Relaxed surfaces of PrTe2Rb2Br (P-3m1)

Miller indices refer to the conventional cell with roughly a = 4.7 Å, c = 12.5 Å. A slab's termination, or an adsorbate's site, needn't be the most stable one. Unless it was free, the lattice is the bulk crystal's, which may come from another functional.

A (01-12) slab (5 Br, 5 Pr, 10 Rb and 10 Te atoms), relaxed in r2SCAN+rVV10:
30
Lattice="4.6763 0 0 0 14.9398 0 0 0 29.8709" pbc="T T F"
Rb 2.338 7.65 7.939
Rb 2.338 2.639 8.032
Br 0 5.117 8.012
Te 0 10.523 7.963
Te 0 14.789 8.386
Pr 2.338 12.554 8.512
Rb 0 4.952 11.391
Br 2.338 7.399 11.38
Rb 0 9.84 11.547
Te 2.338 12.678 11.585
Pr 0 14.93 11.596
Te 2.338 2.174 11.709
Rb 2.338 7.203 14.754
Te 0 14.925 14.817
Pr 2.338 2.196 14.935
Br 0 9.665 14.935
Te 0 4.406 15.054
Rb 2.338 12.128 15.117
Te 2.338 2.217 18.162
Pr 0 4.401 18.275
Te 2.338 6.653 18.286
Rb 0 9.491 18.324
Br 2.338 11.932 18.491
Rb 0 14.379 18.48
Pr 2.338 6.777 21.359
Te 0 4.541 21.485
Rb 2.338 1.752 21.839
Te 0 8.808 21.908
Rb 2.338 11.68 21.932
Br 0 14.214 21.859

A (01-13) slab (10 Br, 10 Pr, 20 Rb and 20 Te atoms), relaxed in r2SCAN+rVV10:
60
Lattice="9.3525 0 0 -2.3381 17.47 0 0 0 30.4505" pbc="T T F"
Br 0.001 3.935 7.884
Rb 2.256 1.694 8.385
Rb 7.097 1.696 8.385
Te 7.014 16.626 9.294
Te 2.339 16.675 9.285
Te 2.336 12.423 9.746
Te 7.018 12.427 9.747
Pr 0.006 14.5 9.884
Pr 4.671 14.498 9.882
Rb -0.001 9.626 10.167
Rb 4.679 9.674 10.207
Br 2.378 7.255 10.714
Br 6.976 7.253 10.716
Rb 0.001 4.887 11.057
Rb 4.676 4.911 11.295
Te 2.345 2.179 12.05
Te 7.007 2.179 12.05
Pr 0 0.011 12.395
Pr 4.677 0.01 12.416
Te -0.001 15.277 12.855
Te 4.678 15.276 12.853
Rb 2.338 12.492 13.422
Rb 7.014 12.49 13.413
Br 0.001 10.082 13.645
Br 4.675 10.08 13.669
Rb 2.329 7.676 14.015
Rb 7.024 7.677 14.016
Te 0 4.992 14.886
Te 4.676 5.003 14.918
Pr 2.338 2.816 15.225
Pr 7.014 2.816 15.225
Te 0 0.63 15.533
Te 4.676 0.64 15.564
Rb 0.009 15.427 16.436
Rb 4.667 15.426 16.434
Br 2.337 13.021 16.806
Br 7.016 13.023 16.782
Rb 0 10.611 17.029
Rb 4.676 10.613 17.038
Te 2.34 7.826 17.596
Te 7.012 7.827 17.597
Pr 0 5.623 18.034
Pr 4.676 5.622 18.056
Te 2.331 3.454 18.4
Te 7.021 3.454 18.4
Rb 0 0.722 19.155
Rb 4.676 0.745 19.394
Br -0.039 15.848 19.737
Br 4.715 15.85 19.735
Rb 7.012 13.429 20.244
Rb 2.34 13.477 20.284
Pr 2.332 8.603 20.567
Pr 7.02 8.605 20.568
Te 0.002 10.679 20.704
Te 4.673 10.675 20.703
Te -0.001 6.428 21.165
Te 4.677 6.477 21.156
Rb 2.42 3.938 22.066
Rb 6.931 3.937 22.065
Br 4.675 1.697 22.566

A (01-11) slab (8 Br, 8 Pr, 16 Rb and 16 Te atoms), relaxed in r2SCAN+rVV10:
48
Lattice="9.3525 0 0 -2.3381 13.1908 0 0 0 31.3167" pbc="T T F"
Br 0 6.265 7.791
Rb 2.24 8.537 8.356
Rb 7.112 8.536 8.36
Te -0.001 11.183 9.143
Te 4.678 11.108 9.171
Pr 2.348 12.949 10.232
Pr 7.005 12.959 10.22
Te 2.342 1.926 10.669
Te 7.011 1.926 10.672
Rb 0.001 4.739 10.716
Rb 4.676 4.639 10.984
Br 2.4 7.126 11.535
Br 6.953 7.125 11.54
Rb 0 9.45 12.373
Rb 4.677 9.488 12.446
Te 2.332 12.231 13.222
Te 7.021 12.232 13.21
Pr 2.334 1.237 13.779
Pr 7.019 1.224 13.798
Te -0.003 3.334 14.4
Te 4.679 3.326 14.423
Rb 2.336 6.119 14.795
Rb 7.016 6.119 14.801
Br 0.001 8.469 15.628
Br 4.676 8.452 15.688
Rb 2.34 10.802 16.521
Rb 7.013 10.801 16.515
Te 2.335 0.404 16.894
Te 7.018 0.396 16.917
Pr -0.004 2.506 17.519
Pr 4.681 2.493 17.537
Te 2.344 4.69 18.095
Te 7.008 4.689 18.106
Rb 0 7.433 18.871
Rb 4.676 7.471 18.944
Br 2.276 9.794 19.782
Br 7.076 9.796 19.777
Rb 0 12.282 20.333
Te 0.003 1.804 20.644
Te 4.673 1.804 20.648
Rb 4.675 12.182 20.601
Pr 2.328 3.972 21.084
Pr 7.024 3.962 21.096
Te -0.001 5.813 22.146
Te 4.677 5.738 22.173
Rb 2.436 8.383 22.961
Rb 6.917 8.385 22.957
Br 4.676 10.656 23.526

A (0001) slab (2 Br, 2 Pr, 4 Rb and 4 Te atoms), relaxed in r2SCAN+rVV10 with the first 6 atoms held:
12
Lattice="4.6763 0 0 0 8.0995 0 0 0 28.4537" pbc="T T F"
Rb 0 2.7 12.069
Rb 2.338 6.75 12.069
Te 2.338 1.35 14.525
Te 0 5.4 14.525
Pr 0 0 16.286
Pr 2.338 4.05 16.286
Rb 2.338 1.412 8.35
Br 2.338 4.057 10.047
Br 0 8.063 9.959
Te 0 2.673 18.031
Te 2.338 6.778 18.065
Rb 0 5.363 20.13

A (0001) slab (2 Br, 2 Pr, 4 Rb and 4 Te atoms), relaxed in r2SCAN+rVV10:
12
Lattice="4.6763 0 0 0 8.0995 0 0 0 28.4537" pbc="T T F"
Br 0 0.015 8.256
Rb 0 2.644 10.026
Rb 2.338 6.796 9.995
Te 2.338 1.375 12.467
Te 0 5.375 12.47
Pr 2.338 4.053 14.247
Pr 0 8.097 14.207
Te 0 2.675 15.986
Te 2.338 6.774 15.983
Rb 2.338 1.405 18.428
Rb 0 5.354 18.458
Br 2.338 4.035 20.198

A (01-12) slab (7 Br, 7 Pr, 14 Rb and 14 Te atoms), relaxed in r2SCAN+rVV10 with the first 8 atoms held:
42
Lattice="4.6763 0 0 0 14.9398 0 0 0 36.6769" pbc="T T F"
Te 0 4.407 15.115
Te 2.338 2.179 18.159
Pr 0 4.391 18.338
Rb 0 9.398 18.321
Br 2.338 11.861 18.338
Rb 0 14.324 18.356
Te 2.338 6.603 18.518
Te 0 4.375 21.562
Rb 2.338 2.686 8.034
Rb 2.338 7.684 8.013
Te 0 10.547 7.969
Br 0 5.162 8.063
Te 0 14.826 8.351
Pr 2.338 12.588 8.478
Rb 0 4.993 11.447
Br 2.338 7.435 11.476
Te 2.338 12.717 11.543
Pr 0 0.035 11.559
Rb 0 9.874 11.559
Te 2.338 2.214 11.708
Te 0 14.93 14.774
Pr 2.338 2.203 14.947
Rb 2.338 7.192 14.881
Br 0 9.651 14.952
Rb 2.338 12.123 15.017
Pr 2.338 6.579 21.73
Rb 2.338 11.599 21.66
Br 0 14.071 21.725
Rb 2.338 1.59 21.796
Te 0 8.792 21.903
Te 2.338 6.568 24.969
Pr 0 8.747 25.118
Te 2.338 11.005 25.134
Rb 0 13.848 25.118
Br 2.338 1.348 25.201
Rb 0 3.79 25.23
Pr 2.338 11.134 28.199
Te 0 8.896 28.326
Br 0 3.621 28.613
Rb 2.338 6.096 28.643
Rb 2.338 1.098 28.664
Te 0 13.176 28.708
